Relaxed point defects in Cd3BeTe4 (P-43m)

Each is one defect in a periodic cell, named by the atoms that it adds and removes. Nearby atoms may have rearranged, and its site needn't be the most stable one. Unless it was free, the lattice is the bulk crystal's, which may come from another functional.

One Cd vacancy (Be8Cd23Te32, net moment 1.6 μB), relaxed in r2SCAN+rVV10:
63
Lattice="12.5871 0 0 0 12.5871 0 12.5871 12.5871 12.5871" pbc="T T T"
Be 6.301 0.021 0.021
Be 12.604 0.038 0.038
Be 6.286 6.273 0.021
Be 12.571 6.256 0.038
Cd 3.153 9.448 0.012
Cd 9.434 9.433 0.012
Cd 3.05 3.086 0.088
Cd 9.537 3.208 0.088
Te 7.768 1.447 1.447
Te 4.819 4.847 1.447
Te 1.444 7.728 1.438
Te 11.143 11.153 1.438
Te 7.743 7.698 1.453
Te 4.844 11.183 1.453
Te 13.807 1.555 1.555
Te 11.367 4.739 1.555
Cd 6.294 3.147 3.147
Cd 9.537 6.205 3.086
Cd 6.294 9.44 3.147
Cd 12.587 9.44 3.147
Cd 15.637 12.675 3.086
Cd 15.637 6.205 3.208
Cd 9.537 12.675 3.208
Te 13.807 4.739 4.739
Te 11.367 14.142 4.739
Te 7.768 4.847 4.847
Te 4.844 7.698 4.84
Te 7.743 11.183 4.84
Te 17.406 14.034 4.847
Te 11.143 7.728 4.855
Te 14.031 11.153 4.855
Cd 9.537 15.673 6.205
Cd 15.637 15.795 6.205
Be 6.301 6.273 6.273
Be 12.604 6.256 6.256
Cd 9.434 9.448 6.282
Cd 15.74 9.433 6.282
Be 6.286 12.608 6.273
Be 12.571 12.625 6.256
Te 14.025 7.718 7.718
Te 20.309 7.724 7.724
Te 11.15 11.163 7.718
Te 17.453 11.157 7.724
Te 7.743 14.04 7.698
Te 14.031 14.025 7.728
Te 11.143 17.442 7.728
Te 17.431 17.427 7.698
Cd 12.587 9.44 9.44
Cd 18.881 9.44 9.44
Cd 9.434 12.599 9.433
Cd 15.74 12.599 9.448
Cd 12.587 15.734 9.44
Cd 18.881 15.734 9.44
Cd 15.74 18.869 9.433
Cd 22.021 18.869 9.448
Te 14.025 11.163 11.163
Te 20.309 11.157 11.157
Te 17.431 14.04 11.183
Te 23.73 14.025 11.153
Te 14.031 17.442 11.153
Te 20.33 17.427 11.183
Te 17.453 20.311 11.157
Te 23.737 20.305 11.163
